Relaxed structures from a DFT study of CH3NH2 adsorbed on Si-terminated tetragonal MoSi2(112)

They can include metastable forms and reference structures, such as a clean host or a free molecule. Learned potentials proposed many of the starting structures, and made any amorphous part.

A slab (CH5Mo24NSi60), relaxed in rev-vdW-DF2 with the first 48 atoms held:
91
Lattice="12.8556 0 0 -3.222 9.6417 0 0 0 25" pbc="T T F"
Si 3.178 3.18 6
Si 9.606 3.18 6
Si -0.039 6.394 6
Si 6.389 6.394 6
Si 3.172 9.608 6
Si 9.6 9.608 6
Si 5.609 2.397 6.673
Si 12.036 2.397 6.673
Si 2.392 5.611 6.673
Si 8.82 5.611 6.673
Si -0.825 8.825 6.673
Si 5.603 8.825 6.673
Mo 1.581 1.583 7.321
Mo 8.009 1.583 7.321
Mo 4.793 4.797 7.321
Mo 11.22 4.797 7.321
Mo 1.576 8.011 7.321
Mo 8.004 8.011 7.321
Si 3.982 0.769 7.968
Si 10.41 0.769 7.968
Si 0.765 3.983 7.968
Si 7.193 3.983 7.968
Si 3.977 7.197 7.968
Si 10.404 7.197 7.968
Si 3.196 3.199 8.641
Si 9.624 3.199 8.641
Si -0.02 6.413 8.641
Si 6.407 6.413 8.641
Si 3.191 9.627 8.641
Si 9.619 9.627 8.641
Mo 5.597 2.385 9.289
Mo 12.024 2.385 9.289
Mo 2.38 5.599 9.289
Mo 8.808 5.599 9.289
Mo -0.836 8.813 9.289
Mo 5.591 8.813 9.289
Si 1.57 1.571 9.937
Si 7.997 1.571 9.937
Si 4.781 4.785 9.937
Si 11.209 4.785 9.937
Si 1.564 7.999 9.937
Si 7.992 7.999 9.937
Si 4 0.787 10.609
Si 10.428 0.787 10.609
Si 0.784 4.001 10.609
Si 7.212 4.001 10.609
Si 3.995 7.215 10.609
Si 10.423 7.215 10.609
Mo 3.187 3.189 11.262
Mo 9.619 3.193 11.274
Mo -0.025 6.4 11.258
Mo 6.401 6.404 11.269
Mo 3.183 9.618 11.26
Mo 9.608 9.619 11.261
Si 8.819 5.624 11.819
Si -0.818 8.833 11.848
Si 5.602 2.4 11.85
Si 12.038 2.397 11.855
Si 2.39 5.616 11.852
Si 5.604 8.829 11.855
Si 1.589 1.569 12.73
Si 8.014 1.569 12.724
Si 4.797 4.784 12.732
Si 11.239 4.793 12.717
Si 1.582 7.997 12.737
Si 8.012 8.001 12.74
Mo 4.023 0.807 13.177
Mo 10.451 0.807 13.177
Mo 0.804 4.021 13.171
Mo 7.228 4.019 13.167
Mo -2.409 7.23 13.163
Mo 4.02 7.237 13.169
Si 3.217 3.158 13.858
Si 9.631 3.156 13.859
Si 0.002 6.37 13.856
Si 6.435 6.37 13.859
Si 3.214 9.586 13.854
Si 9.641 9.574 13.856
Si -0.612 2.304 14.338
Si 5.817 2.318 14.328
Si 2.588 5.531 14.335
Si 9.031 5.508 14.323
Si -0.65 8.743 14.323
Si 5.774 8.759 14.343
N 8.843 5.466 16.316
H 8.01 4.891 16.504
H 7.848 7.311 16.554
H 9.656 4.952 16.678
H 9.623 7.388 16.681
C 8.735 6.805 16.957
H 8.657 6.712 18.048

A slab (CH5Mo24NSi60), relaxed in rev-vdW-DF2 with the first 48 atoms held:
91
Lattice="12.8556 0 0 -3.222 9.6417 0 0 0 25" pbc="T T F"
Si 3.178 3.18 6
Si 9.606 3.18 6
Si -0.039 6.394 6
Si 6.389 6.394 6
Si 3.172 9.608 6
Si 9.6 9.608 6
Si 5.609 2.397 6.673
Si 12.036 2.397 6.673
Si 2.392 5.611 6.673
Si 8.82 5.611 6.673
Si -0.825 8.825 6.673
Si 5.603 8.825 6.673
Mo 1.581 1.583 7.321
Mo 8.009 1.583 7.321
Mo 4.793 4.797 7.321
Mo 11.22 4.797 7.321
Mo 1.576 8.011 7.321
Mo 8.004 8.011 7.321
Si 3.982 0.769 7.968
Si 10.41 0.769 7.968
Si 0.765 3.983 7.968
Si 7.193 3.983 7.968
Si 3.977 7.197 7.968
Si 10.404 7.197 7.968
Si 3.196 3.199 8.641
Si 9.624 3.199 8.641
Si -0.02 6.413 8.641
Si 6.407 6.413 8.641
Si 3.191 9.627 8.641
Si 9.619 9.627 8.641
Mo 5.597 2.385 9.289
Mo 12.024 2.385 9.289
Mo 2.38 5.599 9.289
Mo 8.808 5.599 9.289
Mo -0.836 8.813 9.289
Mo 5.591 8.813 9.289
Si 1.57 1.571 9.937
Si 7.997 1.571 9.937
Si 4.781 4.785 9.937
Si 11.209 4.785 9.937
Si 1.564 7.999 9.937
Si 7.992 7.999 9.937
Si 4 0.787 10.609
Si 10.428 0.787 10.609
Si 0.784 4.001 10.609
Si 7.212 4.001 10.609
Si 3.995 7.215 10.609
Si 10.423 7.215 10.609
Mo 3.192 3.186 11.258
Mo 9.618 3.191 11.269
Mo -0.031 6.405 11.261
Mo 6.4 6.404 11.26
Mo 3.181 9.616 11.262
Mo 9.614 9.621 11.275
Si 12.034 2.411 11.819
Si 2.399 5.619 11.848
Si 5.607 2.402 11.853
Si 8.82 5.616 11.855
Si -0.823 8.825 11.855
Si 5.596 8.828 11.85
Si 1.602 1.579 12.715
Si 8.013 1.569 12.733
Si 4.799 4.783 12.737
Si 11.229 4.784 12.738
Si 1.584 7.995 12.729
Si 8.009 7.996 12.723
Mo 4.02 0.807 13.172
Mo 10.445 0.805 13.167
Mo 0.808 4.016 13.162
Mo 7.237 4.023 13.169
Mo -2.409 7.235 13.178
Mo 4.018 7.235 13.177
Si 9.65 3.15 13.862
Si 3.22 3.156 13.854
Si 0.001 6.355 13.859
Si 6.433 6.368 13.855
Si 3.213 9.583 13.858
Si 9.625 9.579 13.859
Si -0.593 2.279 14.319
Si 5.811 2.312 14.335
Si 2.569 5.528 14.323
Si 9.011 5.529 14.342
Si -0.605 8.722 14.337
Si 5.823 8.736 14.327
N 12.076 2.269 16.304
H 11.459 1.479 16.538
H 11.569 3.131 16.549
H 1.017 1.255 16.747
H 1.14 3.034 16.703
C 0.517 2.191 17.03
H 0.364 2.228 18.116

A slab (CH5Mo24NSi60), relaxed in rev-vdW-DF2 with the first 48 atoms held:
91
Lattice="12.8556 0 0 -3.222 9.6417 0 0 0 25" pbc="T T F"
Si 3.178 3.18 6
Si 9.606 3.18 6
Si -0.039 6.394 6
Si 6.389 6.394 6
Si 3.172 9.608 6
Si 9.6 9.608 6
Si 5.609 2.397 6.673
Si 12.036 2.397 6.673
Si 2.392 5.611 6.673
Si 8.82 5.611 6.673
Si -0.825 8.825 6.673
Si 5.603 8.825 6.673
Mo 1.581 1.583 7.321
Mo 8.009 1.583 7.321
Mo 4.793 4.797 7.321
Mo 11.22 4.797 7.321
Mo 1.576 8.011 7.321
Mo 8.004 8.011 7.321
Si 3.982 0.769 7.968
Si 10.41 0.769 7.968
Si 0.765 3.983 7.968
Si 7.193 3.983 7.968
Si 3.977 7.197 7.968
Si 10.404 7.197 7.968
Si 3.196 3.199 8.641
Si 9.624 3.199 8.641
Si -0.02 6.413 8.641
Si 6.407 6.413 8.641
Si 3.191 9.627 8.641
Si 9.619 9.627 8.641
Mo 5.597 2.385 9.289
Mo 12.024 2.385 9.289
Mo 2.38 5.599 9.289
Mo 8.808 5.599 9.289
Mo -0.836 8.813 9.289
Mo 5.591 8.813 9.289
Si 1.57 1.571 9.937
Si 7.997 1.571 9.937
Si 4.781 4.785 9.937
Si 11.209 4.785 9.937
Si 1.564 7.999 9.937
Si 7.992 7.999 9.937
Si 4 0.787 10.609
Si 10.428 0.787 10.609
Si 0.784 4.001 10.609
Si 7.212 4.001 10.609
Si 3.995 7.215 10.609
Si 10.423 7.215 10.609
Mo 3.191 3.186 11.258
Mo 9.618 3.191 11.269
Mo -0.031 6.405 11.261
Mo 6.4 6.404 11.261
Mo 3.181 9.616 11.262
Mo 9.614 9.621 11.276
Si 12.034 2.411 11.819
Si 2.399 5.619 11.848
Si 5.607 2.402 11.853
Si 8.82 5.616 11.855
Si -0.823 8.825 11.855
Si 5.596 8.828 11.85
Si 1.602 1.579 12.715
Si 8.013 1.569 12.733
Si 4.799 4.783 12.738
Si 11.229 4.785 12.738
Si 1.583 7.995 12.729
Si 8.009 7.996 12.723
Mo 4.02 0.807 13.172
Mo 10.445 0.805 13.167
Mo 0.807 4.016 13.162
Mo 7.237 4.023 13.169
Mo -2.409 7.235 13.178
Mo 4.017 7.235 13.177
Si 3.219 3.156 13.855
Si 9.65 3.15 13.861
Si 0.001 6.355 13.858
Si 6.433 6.368 13.855
Si 3.212 9.584 13.858
Si 9.626 9.579 13.86
Si -0.596 2.281 14.319
Si 5.81 2.313 14.335
Si 2.568 5.528 14.323
Si 9.01 5.531 14.342
Si -0.606 8.723 14.337
Si 5.821 8.737 14.327
N 12.072 2.271 16.304
H 11.458 1.478 16.538
H 11.561 3.13 16.548
H 1.019 1.266 16.741
H 1.131 3.046 16.708
C 0.513 2.197 17.03
H 0.359 2.225 18.116

A slab (CH5Mo24NSi60), relaxed in rev-vdW-DF2 with the first 48 atoms held:
91
Lattice="12.8556 0 0 -3.222 9.6417 0 0 0 25" pbc="T T F"
Si 3.178 3.18 6
Si 9.606 3.18 6
Si -0.039 6.394 6
Si 6.389 6.394 6
Si 3.172 9.608 6
Si 9.6 9.608 6
Si 5.609 2.397 6.673
Si 12.036 2.397 6.673
Si 2.392 5.611 6.673
Si 8.82 5.611 6.673
Si -0.825 8.825 6.673
Si 5.603 8.825 6.673
Mo 1.581 1.583 7.321
Mo 8.009 1.583 7.321
Mo 4.793 4.797 7.321
Mo 11.22 4.797 7.321
Mo 1.576 8.011 7.321
Mo 8.004 8.011 7.321
Si 3.982 0.769 7.968
Si 10.41 0.769 7.968
Si 0.765 3.983 7.968
Si 7.193 3.983 7.968
Si 3.977 7.197 7.968
Si 10.404 7.197 7.968
Si 3.196 3.199 8.641
Si 9.624 3.199 8.641
Si -0.02 6.413 8.641
Si 6.407 6.413 8.641
Si 3.191 9.627 8.641
Si 9.619 9.627 8.641
Mo 5.597 2.385 9.289
Mo 12.024 2.385 9.289
Mo 2.38 5.599 9.289
Mo 8.808 5.599 9.289
Mo -0.836 8.813 9.289
Mo 5.591 8.813 9.289
Si 1.57 1.571 9.937
Si 7.997 1.571 9.937
Si 4.781 4.785 9.937
Si 11.209 4.785 9.937
Si 1.564 7.999 9.937
Si 7.992 7.999 9.937
Si 4 0.787 10.609
Si 10.428 0.787 10.609
Si 0.784 4.001 10.609
Si 7.212 4.001 10.609
Si 3.995 7.215 10.609
Si 10.423 7.215 10.609
Mo 3.186 3.191 11.261
Mo 9.617 3.19 11.26
Mo -0.025 6.407 11.274
Mo 6.398 6.403 11.262
Mo 3.186 9.614 11.258
Mo 9.613 9.618 11.269
Si 5.615 2.405 11.848
Si -0.825 8.838 11.819
Si 12.037 2.401 11.855
Si 2.394 5.611 11.855
Si 8.813 5.614 11.85
Si 5.601 8.83 11.852
Si 1.59 1.573 12.74
Si 8.016 1.569 12.737
Si 4.8 4.782 12.73
Si 11.225 4.783 12.724
Si 1.594 8.007 12.717
Si 8.008 7.998 12.733
Mo 4.025 0.802 13.163
Mo 10.453 0.809 13.169
Mo 0.807 4.021 13.177
Mo 7.234 4.021 13.177
Mo -2.416 7.233 13.167
Mo 4.015 7.235 13.171
Si 3.219 3.146 13.856
Si 9.648 3.158 13.854
Si -0.013 6.369 13.859
Si 6.429 6.372 13.858
Si 3.213 9.583 13.856
Si 9.646 9.583 13.859
Si -0.647 2.331 14.343
Si 5.785 2.315 14.323
Si 2.6 5.517 14.338
Si 9.03 5.531 14.328
Si -0.611 8.72 14.322
Si 5.8 8.744 14.335
N -0.782 8.674 16.316
H -1.591 8.069 16.513
H 1.38 0.838 16.57
H 3.153 0.982 16.667
H 0.054 8.189 16.669
C 2.292 0.366 16.958
H 2.237 0.271 18.05

A slab (CH5Mo24NSi60), relaxed in rev-vdW-DF2 with the first 48 atoms held:
91
Lattice="12.8556 0 0 -3.222 9.6417 0 0 0 25" pbc="T T F"
Si 3.178 3.18 6
Si 9.606 3.18 6
Si -0.039 6.394 6
Si 6.389 6.394 6
Si 3.172 9.608 6
Si 9.6 9.608 6
Si 5.609 2.397 6.673
Si 12.036 2.397 6.673
Si 2.392 5.611 6.673
Si 8.82 5.611 6.673
Si -0.825 8.825 6.673
Si 5.603 8.825 6.673
Mo 1.581 1.583 7.321
Mo 8.009 1.583 7.321
Mo 4.793 4.797 7.321
Mo 11.22 4.797 7.321
Mo 1.576 8.011 7.321
Mo 8.004 8.011 7.321
Si 3.982 0.769 7.968
Si 10.41 0.769 7.968
Si 0.765 3.983 7.968
Si 7.193 3.983 7.968
Si 3.977 7.197 7.968
Si 10.404 7.197 7.968
Si 3.196 3.199 8.641
Si 9.624 3.199 8.641
Si -0.02 6.413 8.641
Si 6.407 6.413 8.641
Si 3.191 9.627 8.641
Si 9.619 9.627 8.641
Mo 5.597 2.385 9.289
Mo 12.024 2.385 9.289
Mo 2.38 5.599 9.289
Mo 8.808 5.599 9.289
Mo -0.836 8.813 9.289
Mo 5.591 8.813 9.289
Si 1.57 1.571 9.937
Si 7.997 1.571 9.937
Si 4.781 4.785 9.937
Si 11.209 4.785 9.937
Si 1.564 7.999 9.937
Si 7.992 7.999 9.937
Si 4 0.787 10.609
Si 10.428 0.787 10.609
Si 0.784 4.001 10.609
Si 7.212 4.001 10.609
Si 3.995 7.215 10.609
Si 10.423 7.215 10.609
Mo 3.189 3.19 11.261
Mo 9.614 3.191 11.261
Mo -0.03 6.403 11.262
Mo 6.404 6.407 11.277
Mo 3.185 9.619 11.27
Mo 9.614 9.613 11.258
Si 12.043 2.405 11.846
Si 5.599 8.84 11.819
Si 5.609 2.402 11.856
Si 2.386 5.614 11.851
Si 8.821 5.61 11.855
Si -0.826 8.83 11.853
Si 1.588 1.569 12.737
Si 8.018 1.569 12.74
Si 4.797 4.782 12.725
Si 11.229 4.781 12.727
Si 1.58 7.998 12.732
Si 8.026 8.007 12.71
Mo 4.025 0.809 13.169
Mo 10.453 0.8 13.16
Mo 0.806 4.021 13.176
Mo 7.236 4.021 13.179
Mo -2.413 7.234 13.172
Mo 4.012 7.233 13.165
Si 9.647 3.137 13.859
Si 3.22 3.155 13.856
Si 0 6.37 13.858
Si 6.418 6.358 13.861
Si 3.217 9.577 13.864
Si 9.641 9.582 13.857
Si -0.641 2.311 14.32
Si 5.798 2.315 14.345
Si 2.601 5.528 14.325
Si 9.047 5.502 14.336
Si -0.625 8.743 14.335
Si 5.844 8.689 14.315
N 5.749 8.821 16.307
H 8.508 0.084 16.473
H 6.725 8.937 16.611
H 4.051 7.629 16.674
H 5.609 6.792 16.862
C 5.074 7.729 17.058
H 5.064 7.942 18.135
